Relaxed structures from a DFT study of an adlayer of NH2 on Cu(111)

They can include metastable forms and reference structures, such as a clean host or a free molecule. Learned potentials proposed many of the starting structures, and made any amorphous part.

A slab (Cu64H16N8), relaxed in rev-vdW-DF2 with the first 32 atoms held:
88
Lattice="10.2041 0 0 -5.102 8.837 0 0 0 22.5" pbc="T T F"
Cu 1.276 0.736 6
Cu 3.826 0.736 6
Cu 6.378 0.736 6
Cu 8.929 0.736 6
Cu 0 2.946 6
Cu 2.551 2.946 6
Cu 5.102 2.946 6
Cu 7.653 2.946 6
Cu -1.276 5.155 6
Cu 1.275 5.155 6
Cu 3.826 5.155 6
Cu 6.378 5.155 6
Cu -2.551 7.364 6
Cu 0 7.364 6
Cu 2.551 7.364 6
Cu 5.102 7.364 6
Cu 0 0 8.083
Cu 2.551 0 8.083
Cu 5.102 0 8.083
Cu 7.653 0 8.083
Cu -1.276 2.209 8.083
Cu 1.275 2.209 8.083
Cu 3.826 2.209 8.083
Cu 6.378 2.209 8.083
Cu -2.551 4.418 8.083
Cu 0 4.418 8.083
Cu 2.551 4.418 8.083
Cu 5.102 4.418 8.083
Cu -3.827 6.628 8.083
Cu -1.276 6.628 8.083
Cu 1.276 6.628 8.083
Cu 3.826 6.628 8.083
Cu -2.564 5.926 10.147
Cu 0.004 5.906 10.137
Cu 2.574 5.885 10.143
Cu -3.869 8.112 10.139
Cu -0.026 1.482 10.213
Cu 2.529 1.487 10.155
Cu 5.117 1.46 10.156
Cu 7.652 1.495 10.17
Cu -1.271 3.699 10.19
Cu 1.253 3.702 10.171
Cu 3.799 3.684 10.207
Cu 6.351 3.668 10.153
Cu 5.116 5.869 10.151
Cu -1.295 8.127 10.171
Cu 1.244 8.097 10.184
Cu 3.797 8.109 10.177
Cu 1.219 0.71 12.212
Cu 6.419 0.706 12.229
Cu 3.851 0.771 12.211
Cu 5.075 2.906 12.222
Cu 2.49 2.994 12.238
Cu 7.678 2.974 12.215
Cu 6.443 5.105 12.193
Cu -1.243 5.219 12.179
Cu 1.31 5.204 12.184
Cu 2.521 7.322 12.203
Cu 5.062 7.31 12.179
Cu -2.646 7.412 12.194
Cu 8.924 0.734 12.306
Cu -0.02 2.985 12.31
Cu 3.919 5.105 12.289
Cu -0.087 7.419 12.281
N 7.626 0.711 13.82
N 4.451 1.839 13.795
N 1.278 2.974 13.822
N 7.049 4.01 13.79
N 4.746 6.188 13.796
N 1.902 6.258 13.784
N -0.939 6.358 13.786
N -3.235 8.527 13.786
H 5.547 5.797 14.301
H -1.739 6.757 14.288
H 2.595 0.14 14.351
H 5.165 1.404 14.386
H 7.675 1.553 14.401
H 1.222 2.127 14.396
H 3.733 2.28 14.379
H 6.327 3.565 14.366
H 1.266 3.803 14.421
H -2.437 4.429 14.386
H -0.367 5.816 14.439
H 2.611 5.809 14.368
H 1.195 6.707 14.368
H 4.166 6.725 14.446
H -3.946 8.108 14.389
H 2.537 8.714 14.414

A slab (Cu64H18N9), relaxed in rev-vdW-DF2 with the first 32 atoms held:
91
Lattice="10.2041 0 0 -5.102 8.837 0 0 0 22.5" pbc="T T F"
Cu 1.276 0.736 6
Cu 3.826 0.736 6
Cu 6.378 0.736 6
Cu 8.929 0.736 6
Cu 0 2.946 6
Cu 2.551 2.946 6
Cu 5.102 2.946 6
Cu 7.653 2.946 6
Cu -1.276 5.155 6
Cu 1.275 5.155 6
Cu 3.826 5.155 6
Cu 6.378 5.155 6
Cu -2.551 7.364 6
Cu 0 7.364 6
Cu 2.551 7.364 6
Cu 5.102 7.364 6
Cu 0 0 8.083
Cu 2.551 0 8.083
Cu 5.102 0 8.083
Cu 7.653 0 8.083
Cu -1.276 2.209 8.083
Cu 1.275 2.209 8.083
Cu 3.826 2.209 8.083
Cu 6.378 2.209 8.083
Cu -2.551 4.418 8.083
Cu 0 4.418 8.083
Cu 2.551 4.418 8.083
Cu 5.102 4.418 8.083
Cu -3.827 6.628 8.083
Cu -1.276 6.628 8.083
Cu 1.276 6.628 8.083
Cu 3.826 6.628 8.083
Cu -1.276 3.709 10.143
Cu 1.277 3.667 10.12
Cu 3.847 3.689 10.137
Cu 6.408 3.667 10.137
Cu -2.585 5.914 10.129
Cu -0.025 5.911 10.13
Cu 1.255 8.128 10.142
Cu 7.656 1.444 10.195
Cu -0.023 1.454 10.209
Cu 2.553 1.482 10.197
Cu 5.064 1.495 10.216
Cu 2.52 5.885 10.158
Cu 5.065 5.912 10.169
Cu -3.84 8.106 10.172
Cu -1.283 8.135 10.196
Cu 3.794 8.111 10.224
Cu 1.309 0.776 12.219
Cu 6.322 0.757 12.211
Cu 0.029 2.93 12.179
Cu 7.747 2.897 12.176
Cu 2.612 2.994 12.177
Cu 5.184 3.028 12.215
Cu 1.154 5.101 12.168
Cu -1.381 5.189 12.18
Cu 3.752 5.193 12.239
Cu 6.342 5.168 12.153
Cu 2.471 7.329 12.199
Cu 5.075 7.331 12.234
Cu -2.567 7.373 12.211
Cu 0.001 7.378 12.199
Cu 3.835 0.814 12.495
Cu 8.914 0.669 12.563
N 0.358 4.1 13.767
N 3.163 4.051 13.763
N 5.967 4.132 13.794
N -1.915 6.324 13.769
N 1.253 7.178 13.766
N 2.282 0.73 13.891
N 5.393 1.043 13.926
N 8.233 2.091 13.888
N 4.543 8.102 13.901
H -0.478 4.444 14.249
H 3.925 3.69 14.339
H 6.81 3.782 14.261
H 1.237 6.307 14.304
H -1.152 6.703 14.339
H 7.538 1.582 14.444
H 5.358 1.966 14.37
H 0.909 3.527 14.411
H 2.447 4.473 14.353
H 5.429 4.741 14.417
H -2.656 5.951 14.368
H 1.365 7.984 14.385
H 2.406 1.554 14.485
H -1.175 2.373 14.461
H 3.803 7.692 14.476
H 5.232 8.587 14.482
H -2.73 8.713 14.45
H 4.967 0.358 14.556

A slab (Cu64H18N9), relaxed in rev-vdW-DF2 with the first 32 atoms held:
91
Lattice="10.2041 0 0 -5.102 8.837 0 0 0 22.5" pbc="T T F"
Cu 1.276 0.736 6
Cu 3.826 0.736 6
Cu 6.378 0.736 6
Cu 8.929 0.736 6
Cu 0 2.946 6
Cu 2.551 2.946 6
Cu 5.102 2.946 6
Cu 7.653 2.946 6
Cu -1.276 5.155 6
Cu 1.275 5.155 6
Cu 3.826 5.155 6
Cu 6.378 5.155 6
Cu -2.551 7.364 6
Cu 0 7.364 6
Cu 2.551 7.364 6
Cu 5.102 7.364 6
Cu 0 0 8.083
Cu 2.551 0 8.083
Cu 5.102 0 8.083
Cu 7.653 0 8.083
Cu -1.276 2.209 8.083
Cu 1.275 2.209 8.083
Cu 3.826 2.209 8.083
Cu 6.378 2.209 8.083
Cu -2.551 4.418 8.083
Cu 0 4.418 8.083
Cu 2.551 4.418 8.083
Cu 5.102 4.418 8.083
Cu -3.827 6.628 8.083
Cu -1.276 6.628 8.083
Cu 1.276 6.628 8.083
Cu 3.826 6.628 8.083
Cu 7.627 1.46 10.148
Cu -1.283 3.715 10.139
Cu 1.286 3.681 10.122
Cu 3.839 3.682 10.131
Cu 6.399 3.669 10.133
Cu -2.584 5.913 10.129
Cu -0.02 5.908 10.136
Cu -0.003 1.47 10.166
Cu 2.551 1.47 10.212
Cu 5.056 1.481 10.21
Cu 2.517 5.911 10.193
Cu 5.069 5.901 10.159
Cu -3.85 8.102 10.188
Cu -1.278 8.127 10.201
Cu 1.286 8.106 10.189
Cu 3.793 8.098 10.221
Cu 6.314 0.746 12.203
Cu 1.249 0.769 12.245
Cu 8.909 0.752 12.216
Cu 7.72 2.921 12.183
Cu 0.026 2.971 12.152
Cu 2.604 2.979 12.184
Cu 5.173 2.996 12.201
Cu 1.186 5.125 12.191
Cu 3.769 5.149 12.194
Cu 6.345 5.141 12.153
Cu -1.376 5.195 12.18
Cu -2.582 7.361 12.215
Cu 0.034 7.372 12.196
Cu 5.094 7.354 12.246
Cu 3.804 0.783 12.53
Cu 2.549 7.357 12.528
N 8.333 1.845 13.769
N 0.351 4.071 13.778
N 3.175 4.064 13.762
N 5.999 4.054 13.79
N -1.975 6.284 13.766
N 2.245 0.714 13.892
N 5.379 1.02 13.907
N 0.981 7.095 13.893
N 4.11 7.395 13.899
H 7.58 1.427 14.326
H 3.914 3.671 14.348
H 6.835 3.71 14.273
H -0.487 4.412 14.261
H 2.437 4.462 14.345
H -1.215 6.7 14.314
H 5.338 1.933 14.369
H -1.124 2.211 14.363
H 0.891 3.479 14.416
H 5.469 4.66 14.422
H -2.712 5.911 14.369
H 1.018 6.184 14.359
H 5.035 0.295 14.541
H 2.327 1.529 14.505
H 3.998 6.58 14.508
H 1.302 7.826 14.533
H 4.139 8.248 14.463
H -2.888 8.696 14.453

A slab (Cu64H18N9), relaxed in rev-vdW-DF2 with the first 32 atoms held:
91
Lattice="10.2041 0 0 -5.102 8.837 0 0 0 22.5" pbc="T T F"
Cu 1.276 0.736 6
Cu 3.826 0.736 6
Cu 6.378 0.736 6
Cu 8.929 0.736 6
Cu 0 2.946 6
Cu 2.551 2.946 6
Cu 5.102 2.946 6
Cu 7.653 2.946 6
Cu -1.276 5.155 6
Cu 1.275 5.155 6
Cu 3.826 5.155 6
Cu 6.378 5.155 6
Cu -2.551 7.364 6
Cu 0 7.364 6
Cu 2.551 7.364 6
Cu 5.102 7.364 6
Cu 0 0 8.083
Cu 2.551 0 8.083
Cu 5.102 0 8.083
Cu 7.653 0 8.083
Cu -1.276 2.209 8.083
Cu 1.275 2.209 8.083
Cu 3.826 2.209 8.083
Cu 6.378 2.209 8.083
Cu -2.551 4.418 8.083
Cu 0 4.418 8.083
Cu 2.551 4.418 8.083
Cu 5.102 4.418 8.083
Cu -3.827 6.628 8.083
Cu -1.276 6.628 8.083
Cu 1.276 6.628 8.083
Cu 3.826 6.628 8.083
Cu 2.516 1.458 10.138
Cu 1.285 3.646 10.133
Cu 2.506 5.889 10.142
Cu 5.077 5.908 10.136
Cu -3.841 8.102 10.138
Cu -1.257 8.094 10.126
Cu -0.07 1.478 10.18
Cu 5.106 1.492 10.168
Cu 7.65 1.487 10.225
Cu -1.288 3.71 10.177
Cu 3.827 3.706 10.152
Cu 6.36 3.713 10.178
Cu -2.529 5.91 10.211
Cu -0.022 5.87 10.188
Cu 1.265 8.1 10.18
Cu 3.811 8.124 10.213
Cu 3.855 0.726 12.146
Cu 6.331 0.731 12.229
Cu 1.169 0.786 12.167
Cu -0.011 2.948 12.174
Cu 2.632 2.891 12.179
Cu 7.625 3.03 12.191
Cu 1.251 5.034 12.172
Cu 3.778 5.192 12.181
Cu 6.343 5.251 12.194
Cu 0.022 7.295 12.216
Cu 2.507 7.3 12.214
Cu 5.11 7.381 12.212
Cu -2.516 7.475 12.205
Cu 5.127 3.005 12.269
Cu 8.838 0.731 12.606
Cu -1.344 5.2 12.622
N 3.853 2.982 13.785
N 0.828 3.829 13.757
N 3.044 6.187 13.785
N 5.921 6.391 13.78
N -2.009 8.702 13.751
N 7.242 0.663 13.913
N 0.231 0.755 13.898
N 7.957 3.832 13.919
N -0.374 6.467 13.926
H 2.353 0.399 14.218
H 1.594 3.341 14.232
H 2.302 5.739 14.328
H -3.509 6.814 14.303
H 3.96 2.155 14.377
H 3.835 3.83 14.36
H 0.146 4.159 14.444
H 5.317 5.87 14.422
H 3.644 6.729 14.412
H -1.213 8.542 14.373
H 7.233 1.503 14.496
H 0.143 1.59 14.481
H 7.184 4.236 14.453
H 0.358 6.009 14.468
H -4.932 8.749 14.478
H 2.078 8.657 14.489
H -1.62 3.336 14.558
H -1.098 6.8 14.563

A slab (Cu64H18N9), relaxed in rev-vdW-DF2 with the first 32 atoms held:
91
Lattice="10.2041 0 0 -5.102 8.837 0 0 0 22.5" pbc="T T F"
Cu 1.276 0.736 6
Cu 3.826 0.736 6
Cu 6.378 0.736 6
Cu 8.929 0.736 6
Cu 0 2.946 6
Cu 2.551 2.946 6
Cu 5.102 2.946 6
Cu 7.653 2.946 6
Cu -1.276 5.155 6
Cu 1.275 5.155 6
Cu 3.826 5.155 6
Cu 6.378 5.155 6
Cu -2.551 7.364 6
Cu 0 7.364 6
Cu 2.551 7.364 6
Cu 5.102 7.364 6
Cu 0 0 8.083
Cu 2.551 0 8.083
Cu 5.102 0 8.083
Cu 7.653 0 8.083
Cu -1.276 2.209 8.083
Cu 1.275 2.209 8.083
Cu 3.826 2.209 8.083
Cu 6.378 2.209 8.083
Cu -2.551 4.418 8.083
Cu 0 4.418 8.083
Cu 2.551 4.418 8.083
Cu 5.102 4.418 8.083
Cu -3.827 6.628 8.083
Cu -1.276 6.628 8.083
Cu 1.276 6.628 8.083
Cu 3.826 6.628 8.083
Cu -0.036 1.49 10.134
Cu 2.526 1.465 10.135
Cu 1.3 3.668 10.135
Cu 5.077 5.905 10.138
Cu -3.841 8.104 10.13
Cu -1.26 8.093 10.126
Cu 5.105 1.487 10.178
Cu 7.64 1.488 10.183
Cu -1.29 3.708 10.182
Cu 3.828 3.717 10.153
Cu 6.36 3.708 10.179
Cu -2.531 5.903 10.208
Cu -0.019 5.863 10.179
Cu 2.502 5.93 10.204
Cu 1.265 8.098 10.222
Cu 3.796 8.098 10.198
Cu 3.839 0.706 12.156
Cu 1.215 0.789 12.168
Cu 8.929 0.771 12.224
Cu 2.64 2.902 12.177
Cu 0.021 2.961 12.152
Cu 7.622 2.974 12.203
Cu 1.248 5.061 12.203
Cu 3.763 5.228 12.188
Cu 6.335 5.221 12.193
Cu -0.034 7.258 12.193
Cu -2.544 7.448 12.195
Cu 5.1 7.37 12.197
Cu 6.345 0.76 12.251
Cu 5.124 2.986 12.269
Cu 2.495 7.366 12.508
Cu -1.367 5.154 12.636
N -2.093 8.688 13.75
N -0.022 0.735 13.776
N 3.852 2.918 13.779
N 0.809 3.802 13.773
N 5.897 6.379 13.754
N 7.941 3.787 13.924
N 3.098 5.892 13.928
N -0.406 6.466 13.938
N 1.84 8.762 13.876
H 2.282 0.384 14.237
H 1.577 3.313 14.247
H 3.855 3.779 14.337
H -3.548 6.804 14.293
H 0.021 1.567 14.37
H 3.954 2.092 14.372
H 7.13 4.124 14.449
H 2.289 5.454 14.376
H 5.248 5.885 14.372
H -1.312 8.503 14.384
H 5.102 8.724 14.351
H 7.653 0.382 14.452
H -1.693 3.201 14.541
H 0.102 4.089 14.455
H 0.307 5.965 14.468
H 1.155 8.272 14.458
H 3.48 6.601 14.558
H -1.168 6.722 14.569

A slab (Cu64H20N10), relaxed in rev-vdW-DF2 with the first 32 atoms held:
94
Lattice="10.2041 0 0 -5.102 8.837 0 0 0 22.5" pbc="T T F"
Cu 1.276 0.736 6
Cu 3.826 0.736 6
Cu 6.378 0.736 6
Cu 8.929 0.736 6
Cu 0 2.946 6
Cu 2.551 2.946 6
Cu 5.102 2.946 6
Cu 7.653 2.946 6
Cu -1.276 5.155 6
Cu 1.275 5.155 6
Cu 3.826 5.155 6
Cu 6.378 5.155 6
Cu -2.551 7.364 6
Cu 0 7.364 6
Cu 2.551 7.364 6
Cu 5.102 7.364 6
Cu 0 0 8.083
Cu 2.551 0 8.083
Cu 5.102 0 8.083
Cu 7.653 0 8.083
Cu -1.276 2.209 8.083
Cu 1.275 2.209 8.083
Cu 3.826 2.209 8.083
Cu 6.378 2.209 8.083
Cu -2.551 4.418 8.083
Cu 0 4.418 8.083
Cu 2.551 4.418 8.083
Cu 5.102 4.418 8.083
Cu -3.827 6.628 8.083
Cu -1.276 6.628 8.083
Cu 1.276 6.628 8.083
Cu 3.826 6.628 8.083
Cu 7.673 1.478 10.12
Cu 6.361 3.688 10.139
Cu -1.268 8.102 10.136
Cu 1.28 8.12 10.133
Cu 3.81 8.077 10.147
Cu 0.011 1.515 10.182
Cu 2.529 1.45 10.18
Cu 5.059 1.491 10.165
Cu -1.306 3.71 10.171
Cu 1.26 3.704 10.151
Cu 3.801 3.712 10.163
Cu -2.561 5.921 10.167
Cu -0.014 5.881 10.203
Cu 2.561 5.894 10.212
Cu 5.09 5.866 10.185
Cu -3.866 8.127 10.197
Cu 8.945 0.702 12.128
Cu 6.367 0.809 12.148
Cu 2.549 2.946 12.132
Cu 7.638 2.922 12.19
Cu 5.043 2.991 12.178
Cu -0.082 3.078 12.223
Cu 6.399 5.164 12.189
Cu 5.086 7.289 12.197
Cu -2.549 7.441 12.18
Cu 0.043 7.394 12.166
Cu 3.846 0.717 12.265
Cu 1.305 5.171 12.252
Cu 2.53 7.412 12.257
Cu -1.296 5.227 12.353
Cu 1.219 0.836 12.462
Cu 3.814 5.107 12.94
N 7.056 1.817 13.733
N -0.312 0.61 13.794
N 2.151 2.1 13.814
N -2.697 5.329 13.812
N 1.225 7.665 13.758
N -1.811 8.334 13.8
N 4.763 3.594 13.985
N 2.078 5.035 14.025
N 4.677 6.623 13.983
N -0.372 3.393 14.12
H 1.163 8.562 14.246
H 7.769 1.318 14.275
H 6.293 2.188 14.307
H -2.657 6.206 14.336
H -1.079 7.843 14.319
H 4.932 8.574 14.303
H -0.24 1.446 14.385
H 2.838 1.601 14.38
H 1.336 2.425 14.357
H -1.325 3.184 14.434
H 1.001 6.897 14.393
H -2.563 8.604 14.441
H 2.084 4.121 14.479
H 5.473 4.069 14.547
H -0.128 4.327 14.465
H -2.602 4.542 14.457
H 4.024 3.207 14.575
H 5.412 6.204 14.555
H 3.947 7.027 14.578
H 2.273 5.762 14.714

A slab (Cu64H20N10), relaxed in rev-vdW-DF2 with the first 32 atoms held:
94
Lattice="10.2041 0 0 -5.102 8.837 0 0 0 22.5" pbc="T T F"
Cu 1.276 0.736 6
Cu 3.826 0.736 6
Cu 6.378 0.736 6
Cu 8.929 0.736 6
Cu 0 2.946 6
Cu 2.551 2.946 6
Cu 5.102 2.946 6
Cu 7.653 2.946 6
Cu -1.276 5.155 6
Cu 1.275 5.155 6
Cu 3.826 5.155 6
Cu 6.378 5.155 6
Cu -2.551 7.364 6
Cu 0 7.364 6
Cu 2.551 7.364 6
Cu 5.102 7.364 6
Cu 0 0 8.083
Cu 2.551 0 8.083
Cu 5.102 0 8.083
Cu 7.653 0 8.083
Cu -1.276 2.209 8.083
Cu 1.275 2.209 8.083
Cu 3.826 2.209 8.083
Cu 6.378 2.209 8.083
Cu -2.551 4.418 8.083
Cu 0 4.418 8.083
Cu 2.551 4.418 8.083
Cu 5.102 4.418 8.083
Cu -3.827 6.628 8.083
Cu -1.276 6.628 8.083
Cu 1.276 6.628 8.083
Cu 3.826 6.628 8.083
Cu 7.666 1.473 10.117
Cu 1.273 3.706 10.13
Cu 6.353 3.696 10.136
Cu -1.262 8.094 10.139
Cu 1.275 8.118 10.136
Cu 3.814 8.082 10.145
Cu 2.532 1.449 10.183
Cu 0.013 1.501 10.167
Cu 5.058 1.491 10.166
Cu -1.323 3.709 10.154
Cu 3.797 3.715 10.165
Cu -2.546 5.909 10.195
Cu -0.023 5.863 10.231
Cu 2.561 5.9 10.204
Cu 5.091 5.872 10.192
Cu -3.85 8.124 10.203
Cu 8.94 0.72 12.125
Cu 2.541 2.937 12.143
Cu -0.058 3.051 12.121
Cu 6.358 0.804 12.161
Cu 7.612 2.922 12.159
Cu 5.031 2.992 12.171
Cu 1.345 5.167 12.247
Cu 6.403 5.175 12.195
Cu 5.104 7.328 12.194
Cu -2.514 7.403 12.194
Cu 0.045 7.37 12.174
Cu 2.534 7.423 12.244
Cu 3.841 0.709 12.26
Cu 1.211 0.834 12.483
Cu -1.302 5.182 12.594
Cu 3.807 5.137 12.89
N 7.053 1.855 13.726
N -0.35 0.693 13.821
N 1.233 7.655 13.755
N -1.794 8.337 13.803
N 2.154 2.107 13.85
N -0.485 3.749 13.867
N -2.888 5.372 13.917
N 4.742 3.637 13.959
N 4.61 6.683 13.953
N 2.059 5.029 14.073
H 7.771 1.363 14.268
H 6.294 2.236 14.298
H -1.055 7.859 14.325
H 1.17 8.544 14.257
H -0.296 1.546 14.383
H 2.84 1.593 14.407
H 1.361 2.4 14.424
H -1.261 3.399 14.434
H 0.187 4.301 14.414
H -2.773 6.26 14.41
H 1.068 6.869 14.387
H -2.552 8.597 14.442
H 4.889 8.685 14.375
H 2.234 4.104 14.469
H 5.454 4.126 14.506
H 5.331 6.258 14.541
H 3.878 7.121 14.52
H 4.028 3.218 14.556
H 7.49 4.604 14.57
H 2.401 5.737 14.724

A slab (Cu64H20N10), relaxed in rev-vdW-DF2 with the first 32 atoms held:
94
Lattice="10.2041 0 0 -5.102 8.837 0 0 0 22.5" pbc="T T F"
Cu 1.276 0.736 6
Cu 3.826 0.736 6
Cu 6.378 0.736 6
Cu 8.929 0.736 6
Cu 0 2.946 6
Cu 2.551 2.946 6
Cu 5.102 2.946 6
Cu 7.653 2.946 6
Cu -1.276 5.155 6
Cu 1.275 5.155 6
Cu 3.826 5.155 6
Cu 6.378 5.155 6
Cu -2.551 7.364 6
Cu 0 7.364 6
Cu 2.551 7.364 6
Cu 5.102 7.364 6
Cu 0 0 8.083
Cu 2.551 0 8.083
Cu 5.102 0 8.083
Cu 7.653 0 8.083
Cu -1.276 2.209 8.083
Cu 1.275 2.209 8.083
Cu 3.826 2.209 8.083
Cu 6.378 2.209 8.083
Cu -2.551 4.418 8.083
Cu 0 4.418 8.083
Cu 2.551 4.418 8.083
Cu 5.102 4.418 8.083
Cu -3.827 6.628 8.083
Cu -1.276 6.628 8.083
Cu 1.276 6.628 8.083
Cu 3.826 6.628 8.083
Cu 1.265 3.667 10.14
Cu 6.386 3.696 10.137
Cu -1.284 8.138 10.132
Cu 3.778 8.059 10.126
Cu -0.024 1.445 10.152
Cu 2.499 1.468 10.154
Cu 5.124 1.504 10.18
Cu 7.635 1.461 10.165
Cu -1.289 3.696 10.181
Cu 3.809 3.691 10.171
Cu -2.538 5.914 10.163
Cu -0.038 5.915 10.184
Cu 2.525 5.851 10.182
Cu 5.084 5.886 10.198
Cu -3.876 8.12 10.163
Cu 1.267 8.125 10.205
Cu 8.852 0.635 12.135
Cu 3.812 0.822 12.138
Cu -0.036 2.857 12.139
Cu -2.593 7.444 12.128
Cu 2.527 2.943 12.22
Cu 7.658 2.864 12.188
Cu 5.12 3.062 12.194
Cu 1.166 5.068 12.18
Cu 6.415 5.24 12.179
Cu 2.459 7.246 12.209
Cu -0.078 7.448 12.196
Cu 5.031 7.351 12.225
Cu 3.764 5.149 12.408
Cu -1.312 5.177 12.394
Cu 1.231 0.729 12.475
Cu 6.346 0.731 12.539
N 3.282 1.847 13.727
N 4.303 8.46 13.728
N 0.143 5.143 13.847
N -2.769 5.156 13.846
N 7.171 2.065 13.893
N 0.433 2.164 13.881
N 4.805 4.085 13.867
N 2.759 6.239 13.896
N -3.046 8.14 13.874
N 0.395 8.248 13.903
H 10.066 0.14 14.313
H 2.628 1.322 14.313
H 4.055 2.223 14.276
H 5.524 4.689 14.28
H 2.042 5.628 14.3
H 3.538 8.074 14.282
H 6.402 2.468 14.439
H 1.126 2.7 14.409
H -0.145 4.325 14.385
H 7.622 4.285 14.354
H -2.495 5.972 14.395
H -0.04 6.011 14.363
H -3.741 7.602 14.397
H -2.202 8.256 14.441
H 4.917 0.018 14.486
H 7.76 1.473 14.483
H -0.406 2.03 14.45
H 3.997 4.006 14.491
H 3.58 6.281 14.505
H 1.164 7.847 14.451

A slab (Cu64H20N10), relaxed in rev-vdW-DF2 with the first 32 atoms held:
94
Lattice="10.2041 0 0 -5.102 8.837 0 0 0 22.5" pbc="T T F"
Cu 1.276 0.736 6
Cu 3.826 0.736 6
Cu 6.378 0.736 6
Cu 8.929 0.736 6
Cu 0 2.946 6
Cu 2.551 2.946 6
Cu 5.102 2.946 6
Cu 7.653 2.946 6
Cu -1.276 5.155 6
Cu 1.275 5.155 6
Cu 3.826 5.155 6
Cu 6.378 5.155 6
Cu -2.551 7.364 6
Cu 0 7.364 6
Cu 2.551 7.364 6
Cu 5.102 7.364 6
Cu 0 0 8.083
Cu 2.551 0 8.083
Cu 5.102 0 8.083
Cu 7.653 0 8.083
Cu -1.276 2.209 8.083
Cu 1.275 2.209 8.083
Cu 3.826 2.209 8.083
Cu 6.378 2.209 8.083
Cu -2.551 4.418 8.083
Cu 0 4.418 8.083
Cu 2.551 4.418 8.083
Cu 5.102 4.418 8.083
Cu -3.827 6.628 8.083
Cu -1.276 6.628 8.083
Cu 1.276 6.628 8.083
Cu 3.826 6.628 8.083
Cu 1.264 3.675 10.142
Cu -2.578 5.916 10.144
Cu 0.005 5.876 10.132
Cu 2.538 5.912 10.129
Cu 5.062 5.898 10.139
Cu -1.29 8.118 10.143
Cu 1.246 8.113 10.135
Cu 2.547 1.444 10.188
Cu 0.013 1.483 10.197
Cu 5.119 1.479 10.18
Cu 7.671 1.493 10.227
Cu -1.314 3.702 10.186
Cu 3.833 3.657 10.167
Cu 6.388 3.682 10.196
Cu -3.867 8.135 10.179
Cu 3.827 8.12 10.159
Cu 2.531 7.386 12.144
Cu 3.93 0.766 12.243
Cu 2.555 2.9 12.177
Cu -0.052 3.009 12.177
Cu 1.275 5.15 12.182
Cu 3.749 5.126 12.175
Cu -1.325 5.247 12.193
Cu 6.32 5.204 12.161
Cu -0.034 7.344 12.156
Cu -2.615 7.437 12.159
Cu 6.405 0.701 12.255
Cu 9.019 0.729 12.267
Cu 5.126 2.963 12.278
Cu 5.039 7.337 12.253
Cu 7.66 3.017 12.449
Cu 1.296 0.747 12.644
N 2.496 5.204 13.747
N -0.607 6.287 13.741
N 1.871 8.308 13.743
N 5.486 6.07 13.753
N 1.862 2.288 13.872
N 6.224 3.145 13.893
N -0.998 3.237 13.86
N -2.914 8.18 13.904
N 9.493 0.426 14.143
N 4.351 0.973 14.133
H 1.081 2.791 14.309
H -1.177 4.12 14.343
H 2.502 4.365 14.331
H 4.768 5.542 14.256
H 0.112 5.847 14.325
H 2.537 6.06 14.307
H -1.317 6.773 14.3
H 1.157 7.805 14.279
H 2.588 8.747 14.339
H -2.165 8.759 14.333
H 5.225 0.528 14.427
H 4.445 1.953 14.422
H 6.398 4.021 14.389
H 6.262 6.306 14.375
H 4.51 8.281 14.423
H -1.251 2.438 14.451
H 6.454 2.36 14.509
H -3.697 8.035 14.539
H 0.05 0.948 14.59
H 2.487 1.853 14.557

A slab (Cu64H24N12), relaxed in rev-vdW-DF2 with the first 32 atoms held:
100
Lattice="10.2041 0 0 -5.102 8.837 0 0 0 22.5" pbc="T T F"
Cu 1.276 0.736 6
Cu 3.826 0.736 6
Cu 6.378 0.736 6
Cu 8.929 0.736 6
Cu 0 2.946 6
Cu 2.551 2.946 6
Cu 5.102 2.946 6
Cu 7.653 2.946 6
Cu -1.276 5.155 6
Cu 1.275 5.155 6
Cu 3.826 5.155 6
Cu 6.378 5.155 6
Cu -2.551 7.364 6
Cu 0 7.364 6
Cu 2.551 7.364 6
Cu 5.102 7.364 6
Cu 0 0 8.083
Cu 2.551 0 8.083
Cu 5.102 0 8.083
Cu 7.653 0 8.083
Cu -1.276 2.209 8.083
Cu 1.275 2.209 8.083
Cu 3.826 2.209 8.083
Cu 6.378 2.209 8.083
Cu -2.551 4.418 8.083
Cu 0 4.418 8.083
Cu 2.551 4.418 8.083
Cu 5.102 4.418 8.083
Cu -3.827 6.628 8.083
Cu -1.276 6.628 8.083
Cu 1.276 6.628 8.083
Cu 3.826 6.628 8.083
Cu -0.015 1.483 10.124
Cu 5.087 1.483 10.124
Cu -2.566 5.902 10.124
Cu 2.536 5.901 10.124
Cu 2.566 1.495 10.173
Cu 7.668 1.495 10.173
Cu -1.314 3.705 10.174
Cu 1.263 3.66 10.189
Cu 3.788 3.705 10.174
Cu 6.365 3.66 10.189
Cu 0.015 5.914 10.173
Cu 5.117 5.914 10.173
Cu -3.865 8.124 10.174
Cu -1.288 8.079 10.189
Cu 1.237 8.124 10.174
Cu 3.814 8.079 10.189
Cu 1.28 0.804 12.147
Cu 6.382 0.804 12.146
Cu -1.271 5.222 12.146
Cu 3.831 5.222 12.146
Cu 3.839 0.704 12.165
Cu 8.941 0.703 12.165
Cu -0.09 2.965 12.166
Cu 5.012 2.965 12.165
Cu 1.288 5.122 12.165
Cu 6.39 5.122 12.165
Cu -2.641 7.384 12.166
Cu 2.461 7.383 12.165
Cu 2.535 2.981 12.774
Cu 7.637 2.981 12.774
Cu -0.016 7.4 12.774
Cu 5.086 7.4 12.774
N 4.211 0.059 13.949
N 9.313 0.06 13.949
N 1.681 1.499 13.896
N 6.784 1.5 13.895
N 1.66 4.478 13.949
N 6.762 4.478 13.949
N -0.87 5.918 13.895
N 4.233 5.918 13.895
N -0.831 2.971 13.952
N 4.27 2.971 13.951
N -3.382 7.39 13.951
N 1.719 7.389 13.951
H 2.476 1.162 14.443
H 7.578 1.16 14.442
H -0.075 5.58 14.443
H 5.027 5.579 14.442
H -0.078 0.332 14.502
H 5.025 0.332 14.501
H 0.994 2.012 14.451
H 6.097 2.012 14.451
H -1.029 2.124 14.487
H 4.075 2.124 14.488
H -1.004 3.82 14.492
H 4.1 3.819 14.493
H 1.016 3.883 14.474
H 6.119 3.883 14.474
H 2.473 4.75 14.502
H -2.629 4.751 14.501
H -1.557 6.431 14.451
H 3.545 6.43 14.451
H -3.579 6.543 14.488
H 1.524 6.542 14.487
H -3.554 8.239 14.492
H 1.548 8.237 14.492
H -1.534 8.302 14.474
H 3.568 8.301 14.474
